Relaxed structures from a DFT study of CH3 adsorbed on Rh(111) precovered with 1.3 acac per nm²

They can include metastable forms and reference structures, such as a clean host or a free molecule. Learned potentials proposed many of the starting structures, and made any amorphous part.

A slab (C10H14O4Rh100), relaxed in rev-vdW-DF2 with the first 50 atoms held:
128
Lattice="13.4753 0 0 -6.7377 11.67 0 0 0 27.5" pbc="T T F"
Rh 0 1.556 6
Rh 2.695 1.556 6
Rh 5.39 1.556 6
Rh 8.085 1.556 6
Rh 10.78 1.556 6
Rh -1.347 3.89 6
Rh 1.348 3.89 6
Rh 4.043 3.89 6
Rh 6.738 3.89 6
Rh 9.433 3.89 6
Rh -2.695 6.224 6
Rh 0 6.224 6
Rh 2.695 6.224 6
Rh 5.39 6.224 6
Rh 8.085 6.224 6
Rh -4.043 8.558 6
Rh -1.347 8.558 6
Rh 1.348 8.558 6
Rh 4.043 8.558 6
Rh 6.738 8.558 6
Rh -5.39 10.892 6
Rh -2.695 10.892 6
Rh 0 10.892 6
Rh 2.695 10.892 6
Rh 5.39 10.892 6
Rh 1.348 0.778 8.2
Rh 4.043 0.778 8.2
Rh 6.738 0.778 8.2
Rh 9.433 0.778 8.2
Rh 12.128 0.778 8.2
Rh 0 3.112 8.2
Rh 2.695 3.112 8.2
Rh 5.39 3.112 8.2
Rh 8.085 3.112 8.2
Rh 10.78 3.112 8.2
Rh -1.347 5.446 8.2
Rh 1.348 5.446 8.2
Rh 4.043 5.446 8.2
Rh 6.738 5.446 8.2
Rh 9.433 5.446 8.2
Rh -2.695 7.78 8.2
Rh 0 7.78 8.2
Rh 2.695 7.78 8.2
Rh 5.39 7.78 8.2
Rh 8.085 7.78 8.2
Rh -4.043 10.114 8.2
Rh -1.347 10.114 8.2
Rh 1.348 10.114 8.2
Rh 4.043 10.114 8.2
Rh 6.738 10.114 8.2
Rh -0.002 0.001 10.35
Rh 9.428 6.996 10.348
Rh 10.798 0.001 10.416
Rh -1.352 2.341 10.373
Rh 1.345 2.34 10.35
Rh 4.043 2.337 10.351
Rh 6.743 2.335 10.352
Rh 9.454 2.319 10.367
Rh -0.026 4.658 10.393
Rh 2.693 4.676 10.355
Rh 5.391 4.689 10.388
Rh 8.087 4.661 10.355
Rh 10.778 4.661 10.36
Rh -1.365 6.99 10.388
Rh 1.342 6.999 10.355
Rh 4.053 7.008 10.375
Rh 6.746 6.975 10.411
Rh -2.699 9.338 10.356
Rh 0.007 9.335 10.352
Rh 2.724 9.321 10.391
Rh 5.394 9.33 10.357
Rh 8.08 9.329 10.352
Rh -4.072 11.658 10.399
Rh -1.351 11.668 10.355
Rh 1.362 11.661 10.358
Rh 0.036 1.603 12.5
Rh 2.708 1.578 12.524
Rh 5.388 1.555 12.524
Rh 8.059 1.551 12.521
Rh 1.362 3.905 12.526
Rh 4.031 3.881 12.528
Rh 6.721 3.863 12.514
Rh 9.404 3.872 12.546
Rh 0.003 6.242 12.528
Rh 2.67 6.219 12.518
Rh -2.688 6.304 12.549
Rh -4.019 8.605 12.506
Rh -1.325 8.59 12.527
Rh 1.339 8.567 12.529
Rh 6.761 8.562 12.535
Rh -2.692 10.906 12.529
Rh -0.005 10.896 12.528
Rh 2.676 10.883 12.525
Rh 5.402 10.96 12.546
Rh 10.75 1.562 12.592
Rh 5.409 6.212 12.6
Rh 8.124 6.229 12.586
Rh -5.401 10.913 12.608
Rh -1.36 3.905 12.707
Rh 4.052 8.563 12.712
O 9.573 5.918 14.258
O 6.623 10.587 14.26
C 9.771 4.563 14.494
C 6.419 9.233 14.494
O 10.995 1.851 14.602
O 5.172 6.529 14.608
C -2.249 4.25 14.655
C 4.962 8.932 14.652
C 11.735 2.919 14.828
C 4.439 7.606 14.825
H -1.664 5.057 15.117
H 4.381 9.747 15.105
H 0.074 1.817 15.215
H 7.764 4.252 15.234
H 2.602 6.545 15.208
H -5.047 8.872 15.204
C 8.798 3.986 15.5
H 7.271 7.549 15.548
C 7.391 8.638 15.489
C -0.481 2.679 15.621
H 8.894 2.894 15.552
H 0.173 3.561 15.639
C 3.182 7.384 15.627
H 2.549 8.281 15.663
H 9.019 4.413 16.497
H 7.199 9.079 16.485
H -0.77 2.422 16.656
H 3.474 7.104 16.655

A slab (C10H14O4Rh100), relaxed in rev-vdW-DF2 with the first 50 atoms held:
128
Lattice="13.4753 0 0 -6.7377 11.67 0 0 0 27.5" pbc="T T F"
Rh 0 1.556 6
Rh 2.695 1.556 6
Rh 5.39 1.556 6
Rh 8.085 1.556 6
Rh 10.78 1.556 6
Rh -1.347 3.89 6
Rh 1.348 3.89 6
Rh 4.043 3.89 6
Rh 6.738 3.89 6
Rh 9.433 3.89 6
Rh -2.695 6.224 6
Rh 0 6.224 6
Rh 2.695 6.224 6
Rh 5.39 6.224 6
Rh 8.085 6.224 6
Rh -4.043 8.558 6
Rh -1.347 8.558 6
Rh 1.348 8.558 6
Rh 4.043 8.558 6
Rh 6.738 8.558 6
Rh -5.39 10.892 6
Rh -2.695 10.892 6
Rh 0 10.892 6
Rh 2.695 10.892 6
Rh 5.39 10.892 6
Rh 1.348 0.778 8.2
Rh 4.043 0.778 8.2
Rh 6.738 0.778 8.2
Rh 9.433 0.778 8.2
Rh 12.128 0.778 8.2
Rh 0 3.112 8.2
Rh 2.695 3.112 8.2
Rh 5.39 3.112 8.2
Rh 8.085 3.112 8.2
Rh 10.78 3.112 8.2
Rh -1.347 5.446 8.2
Rh 1.348 5.446 8.2
Rh 4.043 5.446 8.2
Rh 6.738 5.446 8.2
Rh 9.433 5.446 8.2
Rh -2.695 7.78 8.2
Rh 0 7.78 8.2
Rh 2.695 7.78 8.2
Rh 5.39 7.78 8.2
Rh 8.085 7.78 8.2
Rh -4.043 10.114 8.2
Rh -1.347 10.114 8.2
Rh 1.348 10.114 8.2
Rh 4.043 10.114 8.2
Rh 6.738 10.114 8.2
Rh -1.353 6.996 10.348
Rh -4.042 11.666 10.349
Rh 8.085 0.003 10.355
Rh 10.789 0.01 10.39
Rh 1.342 2.333 10.352
Rh 4.044 2.338 10.35
Rh 6.742 2.339 10.352
Rh 9.437 2.34 10.371
Rh 12.11 2.319 10.367
Rh -0.005 4.662 10.353
Rh 2.693 4.674 10.354
Rh 5.401 4.676 10.357
Rh 8.108 4.667 10.421
Rh 10.782 4.66 10.358
Rh 1.317 6.989 10.399
Rh 4.042 7.004 10.356
Rh 6.751 7.003 10.378
Rh 9.429 6.975 10.397
Rh -2.7 9.329 10.355
Rh -0.002 9.338 10.353
Rh 2.702 9.338 10.355
Rh 5.413 9.32 10.391
Rh 8.088 9.326 10.357
Rh -6.722 11.653 10.389
Rh -1.376 11.657 10.398
Rh 8.057 1.543 12.514
Rh 0.011 1.577 12.515
Rh 2.707 1.613 12.513
Rh 5.39 1.577 12.525
Rh -1.315 3.875 12.543
Rh 1.372 3.898 12.515
Rh 4.05 3.904 12.527
Rh 6.717 3.88 12.526
Rh 2.687 6.23 12.528
Rh 5.356 6.218 12.518
Rh -2.668 6.295 12.535
Rh -4.029 8.569 12.534
Rh -1.314 8.604 12.507
Rh 1.361 8.578 12.53
Rh 4.033 8.562 12.528
Rh -0.001 10.899 12.53
Rh 2.684 10.878 12.527
Rh 5.396 10.886 12.523
Rh 10.788 1.544 12.601
Rh -0.01 6.237 12.611
Rh 8.092 6.225 12.583
Rh -2.711 10.918 12.606
Rh -5.386 10.973 12.557
Rh 9.448 3.877 12.69
Rh 6.743 8.565 12.723
O -1.47 5.915 14.261
O -4.176 10.591 14.259
C -1.685 4.561 14.493
C -4.367 9.233 14.494
O 10.525 1.86 14.607
C 10.332 4.267 14.632
O 7.888 6.518 14.609
C 7.654 8.918 14.661
C 9.801 2.945 14.811
C 7.143 7.588 14.828
H 9.734 5.086 15.057
H 7.068 9.725 15.122
H 7.954 1.899 15.208
H 0.31 4.207 15.242
H 5.32 6.5 15.211
H -2.352 8.901 15.204
C -0.731 3.965 15.504
C -3.387 8.661 15.494
C 8.533 2.75 15.604
H -0.851 2.875 15.555
H 7.908 3.654 15.604
C 5.886 7.351 15.626
H -3.494 7.572 15.566
H 5.238 8.237 15.654
H -0.946 4.397 16.499
H -3.581 9.111 16.485
H 8.81 2.504 16.645
H 6.177 7.083 16.657

A slab (C10H14O4Rh100), relaxed in rev-vdW-DF2 with the first 50 atoms held:
128
Lattice="13.4753 0 0 -6.7377 11.67 0 0 0 27.5" pbc="T T F"
Rh 0 1.556 6
Rh 2.695 1.556 6
Rh 5.39 1.556 6
Rh 8.085 1.556 6
Rh 10.78 1.556 6
Rh -1.347 3.89 6
Rh 1.348 3.89 6
Rh 4.043 3.89 6
Rh 6.738 3.89 6
Rh 9.433 3.89 6
Rh -2.695 6.224 6
Rh 0 6.224 6
Rh 2.695 6.224 6
Rh 5.39 6.224 6
Rh 8.085 6.224 6
Rh -4.043 8.558 6
Rh -1.347 8.558 6
Rh 1.348 8.558 6
Rh 4.043 8.558 6
Rh 6.738 8.558 6
Rh -5.39 10.892 6
Rh -2.695 10.892 6
Rh 0 10.892 6
Rh 2.695 10.892 6
Rh 5.39 10.892 6
Rh 1.348 0.778 8.2
Rh 4.043 0.778 8.2
Rh 6.738 0.778 8.2
Rh 9.433 0.778 8.2
Rh 12.128 0.778 8.2
Rh 0 3.112 8.2
Rh 2.695 3.112 8.2
Rh 5.39 3.112 8.2
Rh 8.085 3.112 8.2
Rh 10.78 3.112 8.2
Rh -1.347 5.446 8.2
Rh 1.348 5.446 8.2
Rh 4.043 5.446 8.2
Rh 6.738 5.446 8.2
Rh 9.433 5.446 8.2
Rh -2.695 7.78 8.2
Rh 0 7.78 8.2
Rh 2.695 7.78 8.2
Rh 5.39 7.78 8.2
Rh 8.085 7.78 8.2
Rh -4.043 10.114 8.2
Rh -1.347 10.114 8.2
Rh 1.348 10.114 8.2
Rh 4.043 10.114 8.2
Rh 6.738 10.114 8.2
Rh 9.427 2.328 10.35
Rh 6.732 7 10.349
Rh 2.701 0.003 10.351
Rh 5.402 0.023 10.397
Rh 8.104 0.005 10.426
Rh 1.356 2.336 10.353
Rh 4.053 2.339 10.375
Rh 6.736 2.331 10.362
Rh 12.126 2.327 10.352
Rh 10.747 4.649 10.401
Rh -0.001 4.665 10.351
Rh 2.708 4.691 10.432
Rh 5.371 4.658 10.368
Rh 8.076 4.664 10.353
Rh -1.352 6.997 10.357
Rh 1.352 7.002 10.351
Rh 4.043 7.006 10.354
Rh 9.432 6.999 10.355
Rh -5.388 9.336 10.351
Rh -2.686 9.341 10.353
Rh 0.023 9.342 10.392
Rh 2.702 9.341 10.358
Rh 5.391 9.354 10.365
Rh 4.039 11.661 10.376
Rh 6.725 11.661 10.384
Rh 2.674 1.532 12.512
Rh 8.142 1.532 12.545
Rh 0.014 1.567 12.523
Rh 10.821 1.565 12.506
Rh -1.338 3.881 12.526
Rh 1.321 3.88 12.527
Rh 6.734 3.922 12.545
Rh -2.709 6.219 12.533
Rh -0.044 6.192 12.515
Rh 5.419 6.227 12.508
Rh 8.097 6.25 12.517
Rh 4.078 8.538 12.538
Rh 6.759 8.543 12.512
Rh -4.032 8.56 12.53
Rh -1.374 8.55 12.526
Rh -5.365 10.881 12.518
Rh -2.699 10.877 12.531
Rh -0.006 10.879 12.53
Rh 4.038 3.91 12.596
Rh 9.427 3.872 12.606
Rh 2.669 6.247 12.604
Rh 1.277 8.518 12.557
Rh 5.419 10.876 12.59
Rh 5.392 1.562 12.709
Rh 2.708 10.859 12.713
O 8.404 2.782 14.264
O 2.234 7.657 14.251
C 7.128 3.277 14.497
C 3.319 8.493 14.489
O 4.167 3.551 14.609
O 5.079 10.894 14.613
C 6.138 2.163 14.651
C 2.879 9.913 14.659
C 4.729 2.379 14.829
C 3.795 10.998 14.867
H 6.546 1.255 15.115
H 1.892 10.021 15.131
H 2.885 1.332 15.221
H 7.817 5.188 15.233
H 4.562 6.887 15.216
H 10.554 1.446 15.276
C 7.098 4.401 15.509
C 4.3 7.921 15.489
H 5.212 8.531 15.534
H 4.357 0.399 15.648
C 3.907 1.4 15.628
H 6.091 4.833 15.576
C 10.131 0.519 15.695
H 9.043 0.627 15.772
H 7.384 4.002 16.5
H 3.828 7.904 16.489
H 10.559 0.388 16.704
H 3.825 1.781 16.662

A slab (C10H14O4Rh100), relaxed in rev-vdW-DF2 with the first 50 atoms held:
128
Lattice="13.4753 0 0 -6.7377 11.67 0 0 0 27.5" pbc="T T F"
Rh 0 1.556 6
Rh 2.695 1.556 6
Rh 5.39 1.556 6
Rh 8.085 1.556 6
Rh 10.78 1.556 6
Rh -1.347 3.89 6
Rh 1.348 3.89 6
Rh 4.043 3.89 6
Rh 6.738 3.89 6
Rh 9.433 3.89 6
Rh -2.695 6.224 6
Rh 0 6.224 6
Rh 2.695 6.224 6
Rh 5.39 6.224 6
Rh 8.085 6.224 6
Rh -4.043 8.558 6
Rh -1.347 8.558 6
Rh 1.348 8.558 6
Rh 4.043 8.558 6
Rh 6.738 8.558 6
Rh -5.39 10.892 6
Rh -2.695 10.892 6
Rh 0 10.892 6
Rh 2.695 10.892 6
Rh 5.39 10.892 6
Rh 1.348 0.778 8.2
Rh 4.043 0.778 8.2
Rh 6.738 0.778 8.2
Rh 9.433 0.778 8.2
Rh 12.128 0.778 8.2
Rh 0 3.112 8.2
Rh 2.695 3.112 8.2
Rh 5.39 3.112 8.2
Rh 8.085 3.112 8.2
Rh 10.78 3.112 8.2
Rh -1.347 5.446 8.2
Rh 1.348 5.446 8.2
Rh 4.043 5.446 8.2
Rh 6.738 5.446 8.2
Rh 9.433 5.446 8.2
Rh -2.695 7.78 8.2
Rh 0 7.78 8.2
Rh 2.695 7.78 8.2
Rh 5.39 7.78 8.2
Rh 8.085 7.78 8.2
Rh -4.043 10.114 8.2
Rh -1.347 10.114 8.2
Rh 1.348 10.114 8.2
Rh 4.043 10.114 8.2
Rh 6.738 10.114 8.2
Rh -0.005 4.665 10.348
Rh -2.69 9.331 10.349
Rh 2.694 0.001 10.353
Rh 1.348 2.335 10.351
Rh 4.043 2.344 10.355
Rh 6.743 2.334 10.355
Rh 9.428 2.344 10.384
Rh 12.122 2.326 10.352
Rh 2.697 4.705 10.398
Rh 5.393 4.675 10.356
Rh 8.088 4.674 10.375
Rh 10.76 4.656 10.366
Rh -1.352 6.996 10.353
Rh 1.35 7.006 10.352
Rh 4.053 7.012 10.357
Rh 6.762 6.991 10.389
Rh 9.434 6.995 10.359
Rh -5.372 9.322 10.389
Rh -0.008 9.312 10.432
Rh 2.696 9.333 10.361
Rh 5.401 9.347 10.373
Rh -1.334 11.665 10.356
Rh 1.372 11.655 10.388
Rh 4.037 11.661 10.369
Rh 6.721 11.658 10.382
Rh 8.065 1.548 12.524
Rh 0.015 1.57 12.525
Rh 2.695 1.569 12.523
Rh 5.386 1.566 12.526
Rh 10.788 1.568 12.509
Rh -1.331 3.878 12.513
Rh 1.341 3.878 12.525
Rh 4.037 3.898 12.529
Rh 6.708 3.871 12.519
Rh -2.678 6.204 12.535
Rh -0.013 6.181 12.504
Rh 5.398 6.208 12.52
Rh 4.07 8.546 12.547
Rh 6.747 8.552 12.519
Rh -5.381 10.918 12.519
Rh -2.692 10.947 12.515
Rh -0.008 10.907 12.529
Rh 9.438 3.878 12.593
Rh 2.687 6.235 12.611
Rh 1.275 8.514 12.56
Rh -4.044 8.634 12.557
Rh -1.385 8.568 12.605
Rh 5.404 10.891 12.598
Rh 8.093 6.224 12.72
Rh 2.693 10.882 12.701
O 2.232 7.675 14.267
O -2.825 8.235 14.255
C -3.018 6.878 14.49
C 3.296 8.536 14.499
O 9.227 4.162 14.615
C 2.825 9.948 14.649
O 5.009 10.967 14.607
C 9.004 6.564 14.659
C 8.499 5.234 14.849
C 3.711 11.066 14.819
H 8.422 7.373 15.124
H 1.829 10.044 15.103
H 10.436 1.53 15.17
H 6.658 4.18 15.249
H -1.006 6.558 15.212
H 4.57 6.972 15.251
H -2.141 5.208 15.543
C -2.04 6.3 15.489
C 4.284 8.002 15.513
C 10.002 0.609 15.596
H 8.908 0.707 15.62
H 5.179 8.638 15.554
C 7.255 5.007 15.669
H 6.633 5.908 15.736
H -2.248 6.73 16.486
H 3.807 7.987 16.51
H 10.38 0.516 16.629
H 7.565 4.707 16.686

A slab (C11H17O4Rh100), relaxed in rev-vdW-DF2 with the first 50 atoms held:
132
Lattice="13.4753 0 0 -6.7377 11.67 0 0 0 25" pbc="T T F"
Rh 0 1.556 6
Rh 2.695 1.556 6
Rh 5.39 1.556 6
Rh 8.085 1.556 6
Rh 10.78 1.556 6
Rh -1.347 3.89 6
Rh 1.348 3.89 6
Rh 4.043 3.89 6
Rh 6.738 3.89 6
Rh 9.433 3.89 6
Rh -2.695 6.224 6
Rh 0 6.224 6
Rh 2.695 6.224 6
Rh 5.39 6.224 6
Rh 8.085 6.224 6
Rh -4.043 8.558 6
Rh -1.347 8.558 6
Rh 1.348 8.558 6
Rh 4.043 8.558 6
Rh 6.738 8.558 6
Rh -5.39 10.892 6
Rh -2.695 10.892 6
Rh 0 10.892 6
Rh 2.695 10.892 6
Rh 5.39 10.892 6
Rh 1.348 0.778 8.2
Rh 4.043 0.778 8.2
Rh 6.738 0.778 8.2
Rh 9.433 0.778 8.2
Rh 12.128 0.778 8.2
Rh 0 3.112 8.2
Rh 2.695 3.112 8.2
Rh 5.39 3.112 8.2
Rh 8.085 3.112 8.2
Rh 10.78 3.112 8.2
Rh -1.347 5.446 8.2
Rh 1.348 5.446 8.2
Rh 4.043 5.446 8.2
Rh 6.738 5.446 8.2
Rh 9.433 5.446 8.2
Rh -2.695 7.78 8.2
Rh 0 7.78 8.2
Rh 2.695 7.78 8.2
Rh 5.39 7.78 8.2
Rh 8.085 7.78 8.2
Rh -4.043 10.114 8.2
Rh -1.347 10.114 8.2
Rh 1.348 10.114 8.2
Rh 4.043 10.114 8.2
Rh 6.738 10.114 8.2
Rh 1.348 2.341 10.349
Rh 9.431 2.335 10.348
Rh 6.733 6.995 10.347
Rh 2.693 0.003 10.354
Rh 5.399 0.01 10.39
Rh 10.783 0 10.35
Rh -1.345 2.349 10.364
Rh 4.045 2.34 10.37
Rh 6.72 2.32 10.366
Rh -2.687 4.668 10.367
Rh 0.003 4.671 10.369
Rh 2.713 4.667 10.423
Rh 5.391 4.66 10.358
Rh 8.085 4.663 10.355
Rh -1.348 7 10.353
Rh 1.358 6.998 10.38
Rh 4.038 6.974 10.396
Rh 9.405 6.984 10.402
Rh -5.392 9.337 10.352
Rh -2.689 9.337 10.354
Rh 0.023 9.319 10.389
Rh 2.697 9.326 10.357
Rh 5.385 9.329 10.354
Rh 1.364 11.653 10.388
Rh 6.707 11.662 10.4
Rh 2.669 1.542 12.512
Rh 0.003 1.571 12.52
Rh 8.092 1.575 12.514
Rh 10.783 1.607 12.508
Rh 1.333 3.88 12.522
Rh 6.769 3.876 12.543
Rh 9.451 3.894 12.511
Rh -2.705 6.235 12.525
Rh -0.034 6.228 12.516
Rh 5.416 6.295 12.535
Rh -4.03 8.58 12.531
Rh -1.358 8.565 12.527
Rh 4.056 8.569 12.534
Rh 6.771 8.604 12.507
Rh -5.392 10.898 12.531
Rh -2.707 10.879 12.526
Rh 0.006 10.887 12.522
Rh 5.396 1.546 12.603
Rh 2.703 6.227 12.586
Rh 8.072 6.239 12.612
Rh 5.375 10.914 12.607
Rh 2.699 10.972 12.557
Rh -1.339 3.902 12.672
Rh 4.058 3.879 12.693
Rh 1.353 8.566 12.725
O 6.62 5.917 14.261
O 3.915 10.593 14.259
C 6.403 4.562 14.492
C 3.72 9.235 14.494
O 5.124 1.865 14.608
C 4.943 4.273 14.633
O 2.483 6.521 14.611
C 2.265 8.925 14.661
C 4.404 2.954 14.809
C -1.343 3.85 14.755
C 1.745 7.599 14.827
H 11.669 2.909 15.089
H -0.305 3.906 15.118
H -1.923 4.708 15.127
H 4.349 5.095 15.057
H 1.683 9.735 15.12
H 2.548 1.923 15.203
H 8.398 4.2 15.237
H -0.091 6.532 15.209
H 5.733 8.897 15.207
C 7.356 3.964 15.503
C 4.696 8.661 15.495
C 3.134 2.768 15.602
H 7.23 2.875 15.558
H 2.518 3.678 15.602
C 0.486 7.373 15.626
H 4.586 7.572 15.568
H -0.15 8.267 15.66
H 7.145 4.401 16.497
H 4.502 9.112 16.486
H 3.408 2.518 16.642
H 0.776 7.096 16.656

A slab (C11H17O4Rh100), relaxed in rev-vdW-DF2 with the first 50 atoms held:
132
Lattice="13.4753 0 0 -6.7377 11.67 0 0 0 25" pbc="T T F"
Rh 0 1.556 6
Rh 2.695 1.556 6
Rh 5.39 1.556 6
Rh 8.085 1.556 6
Rh 10.78 1.556 6
Rh -1.347 3.89 6
Rh 1.348 3.89 6
Rh 4.043 3.89 6
Rh 6.738 3.89 6
Rh 9.433 3.89 6
Rh -2.695 6.224 6
Rh 0 6.224 6
Rh 2.695 6.224 6
Rh 5.39 6.224 6
Rh 8.085 6.224 6
Rh -4.043 8.558 6
Rh -1.347 8.558 6
Rh 1.348 8.558 6
Rh 4.043 8.558 6
Rh 6.738 8.558 6
Rh -5.39 10.892 6
Rh -2.695 10.892 6
Rh 0 10.892 6
Rh 2.695 10.892 6
Rh 5.39 10.892 6
Rh 1.348 0.778 8.2
Rh 4.043 0.778 8.2
Rh 6.738 0.778 8.2
Rh 9.433 0.778 8.2
Rh 12.128 0.778 8.2
Rh 0 3.112 8.2
Rh 2.695 3.112 8.2
Rh 5.39 3.112 8.2
Rh 8.085 3.112 8.2
Rh 10.78 3.112 8.2
Rh -1.347 5.446 8.2
Rh 1.348 5.446 8.2
Rh 4.043 5.446 8.2
Rh 6.738 5.446 8.2
Rh 9.433 5.446 8.2
Rh -2.695 7.78 8.2
Rh 0 7.78 8.2
Rh 2.695 7.78 8.2
Rh 5.39 7.78 8.2
Rh 8.085 7.78 8.2
Rh -4.043 10.114 8.2
Rh -1.347 10.114 8.2
Rh 1.348 10.114 8.2
Rh 4.043 10.114 8.2
Rh 6.738 10.114 8.2
Rh 9.429 2.328 10.346
Rh 6.738 7.003 10.349
Rh -5.391 9.339 10.349
Rh -2.695 9.338 10.349
Rh 0.005 9.336 10.349
Rh 2.692 0.007 10.352
Rh 5.391 0.021 10.387
Rh 1.341 2.331 10.352
Rh 4.053 2.34 10.374
Rh 6.746 2.307 10.41
Rh 12.109 2.333 10.403
Rh 0.004 4.667 10.355
Rh 2.723 4.653 10.388
Rh 5.393 4.662 10.356
Rh 8.081 4.662 10.35
Rh 10.777 4.67 10.357
Rh -1.351 6.998 10.357
Rh 1.351 6.988 10.375
Rh 4.059 7.002 10.414
Rh 9.413 6.984 10.419
Rh 2.714 9.319 10.366
Rh 5.385 9.343 10.372
Rh 1.35 11.663 10.353
Rh 4.042 11.665 10.358
Rh 6.711 11.662 10.391
Rh 2.671 1.547 12.515
Rh 0.004 1.567 12.527
Rh 10.781 1.629 12.548
Rh 1.367 3.879 12.522
Rh 6.757 3.893 12.535
Rh 9.427 3.917 12.5
Rh 2.681 6.214 12.524
Rh 5.4 6.291 12.546
Rh -4.033 8.585 12.525
Rh -1.35 8.594 12.518
Rh 1.323 8.559 12.52
Rh 6.771 8.605 12.498
Rh -5.377 10.906 12.525
Rh -2.71 10.887 12.527
Rh -0.013 10.871 12.512
Rh 2.667 10.874 12.547
Rh 5.407 1.544 12.599
Rh 8.121 1.556 12.586
Rh -1.324 3.9 12.569
Rh -2.71 6.249 12.572
Rh 0.011 6.238 12.569
Rh 8.068 6.242 12.607
Rh 4.013 8.563 12.59
Rh 4.053 3.892 12.714
Rh 5.378 10.902 12.707
C -1.332 5.472 14.21
O 9.577 1.243 14.268
O 6.618 5.918 14.262
C 6.415 4.562 14.492
C 3.036 11.557 14.497
O 5.174 1.857 14.61
H -1.34 4.436 14.642
H -2.241 5.99 14.62
O 4.254 8.845 14.605
C 4.959 4.259 14.654
H -0.449 5.993 14.663
C 4.491 11.242 14.657
C 4.439 2.933 14.824
C 4.997 9.91 14.828
H 11.816 0.378 15.12
H 4.379 5.075 15.108
H 2.611 1.857 15.216
H 8.425 4.202 15.197
H 6.806 8.797 15.215
H 1.029 11.248 15.235
H 7.271 2.877 15.539
C 7.388 3.966 15.485
H 2.153 9.882 15.54
C 2.062 10.975 15.499
C 3.182 2.707 15.626
H 2.54 3.598 15.648
C 6.258 9.665 15.619
H 6.919 10.542 15.63
H 7.198 4.403 16.483
H 2.286 11.39 16.5
H 3.473 2.444 16.659
H 5.97 9.415 16.655

A slab (C11H17O4Rh100), relaxed in rev-vdW-DF2 with the first 50 atoms held:
132
Lattice="13.4753 0 0 -6.7377 11.67 0 0 0 25" pbc="T T F"
Rh 0 1.556 6
Rh 2.695 1.556 6
Rh 5.39 1.556 6
Rh 8.085 1.556 6
Rh 10.78 1.556 6
Rh -1.347 3.89 6
Rh 1.348 3.89 6
Rh 4.043 3.89 6
Rh 6.738 3.89 6
Rh 9.433 3.89 6
Rh -2.695 6.224 6
Rh 0 6.224 6
Rh 2.695 6.224 6
Rh 5.39 6.224 6
Rh 8.085 6.224 6
Rh -4.043 8.558 6
Rh -1.347 8.558 6
Rh 1.348 8.558 6
Rh 4.043 8.558 6
Rh 6.738 8.558 6
Rh -5.39 10.892 6
Rh -2.695 10.892 6
Rh 0 10.892 6
Rh 2.695 10.892 6
Rh 5.39 10.892 6
Rh 1.348 0.778 8.2
Rh 4.043 0.778 8.2
Rh 6.738 0.778 8.2
Rh 9.433 0.778 8.2
Rh 12.128 0.778 8.2
Rh 0 3.112 8.2
Rh 2.695 3.112 8.2
Rh 5.39 3.112 8.2
Rh 8.085 3.112 8.2
Rh 10.78 3.112 8.2
Rh -1.347 5.446 8.2
Rh 1.348 5.446 8.2
Rh 4.043 5.446 8.2
Rh 6.738 5.446 8.2
Rh 9.433 5.446 8.2
Rh -2.695 7.78 8.2
Rh 0 7.78 8.2
Rh 2.695 7.78 8.2
Rh 5.39 7.78 8.2
Rh 8.085 7.78 8.2
Rh -4.043 10.114 8.2
Rh -1.347 10.114 8.2
Rh 1.348 10.114 8.2
Rh 4.043 10.114 8.2
Rh 6.738 10.114 8.2
Rh 12.122 2.328 10.345
Rh -2.693 9.34 10.342
Rh 6.736 11.663 10.348
Rh 2.701 0.005 10.362
Rh 5.394 0.008 10.365
Rh 1.318 2.319 10.399
Rh 4.041 2.336 10.354
Rh 6.75 2.334 10.377
Rh 9.429 2.307 10.394
Rh -0.001 4.672 10.351
Rh 2.702 4.67 10.354
Rh 5.414 4.652 10.39
Rh 8.088 4.659 10.356
Rh 10.775 4.663 10.351
Rh -1.375 6.995 10.407
Rh 1.346 7.006 10.354
Rh 4.051 7.012 10.389
Rh 6.754 6.985 10.389
Rh 9.431 7.002 10.353
Rh 0 9.338 10.36
Rh 2.698 9.341 10.369
Rh 5.375 9.32 10.367
Rh 8.084 9.332 10.358
Rh 1.368 11.668 10.415
Rh 4.044 11.662 10.356
Rh 2.686 1.569 12.528
Rh 5.356 1.558 12.517
Rh 10.807 1.628 12.532
Rh -1.313 3.936 12.503
Rh 1.362 3.911 12.529
Rh 4.033 3.897 12.528
Rh 9.445 3.898 12.533
Rh 0.005 6.228 12.529
Rh 2.687 6.211 12.526
Rh 5.394 6.219 12.523
Rh 1.324 8.543 12.51
Rh 6.744 8.579 12.514
Rh -5.389 10.914 12.502
Rh 0.004 10.899 12.512
Rh 5.42 10.88 12.542
Rh -0.013 1.572 12.609
Rh 8.092 1.56 12.584
Rh -2.714 6.22 12.59
Rh 8.087 6.304 12.556
Rh 4.05 8.547 12.602
Rh -4.04 8.615 12.561
Rh -1.342 8.575 12.581
Rh -2.688 10.911 12.588
Rh 6.743 3.9 12.727
Rh 2.712 10.882 12.691
C -2.695 9.326 14.229
O 12.01 1.252 14.261
O 9.314 5.927 14.26
C 9.115 4.567 14.491
C 5.054 11.568 14.489
O 7.875 1.857 14.61
H -3.583 8.78 14.647
H -1.792 8.799 14.644
O 3.778 8.87 14.609
C 3.594 11.28 14.631
C 7.66 4.261 14.66
H -2.703 10.349 14.685
C 7.138 2.935 14.825
C 3.056 9.96 14.805
H 9.738 0.432 15.054
H 7.079 5.072 15.121
H 5.303 1.869 15.213
H -2.348 4.222 15.202
H 1.211 8.917 15.207
H -6.428 11.205 15.236
C 10.091 3.991 15.493
C 6.005 10.97 15.503
C 5.881 2.711 15.629
H 9.976 2.903 15.569
C 1.786 9.774 15.598
H 5.877 9.881 15.56
H 1.161 10.678 15.584
H 5.244 3.604 15.661
H 9.9 4.446 16.484
H 5.794 11.41 16.496
H 2.06 9.538 16.642
H 6.173 2.438 16.659
